Relaxed structures: bilayer TaOsTe4

The layers stand free in vacuum.

One layer alone (2 Os, 2 Ta and 8 Te atoms), relaxed in r2SCAN+rVV10:
12
Lattice="3.7468 0 0 0 12.344 0 0 0 25.92" pbc="T T F"
Te 0 4.083 14.285
Te 0 9.975 14.449
Te 1.873 0.873 14.889
Te 1.873 7.081 14.982
Ta 1.873 3.482 16.214
Os 1.873 9.508 16.278
Os 0 5.71 16.42
Ta 0 11.736 16.484
Te 0 8.136 17.716
Te 0 2.001 17.809
Te 1.873 5.243 18.249
Te 1.873 11.134 18.413
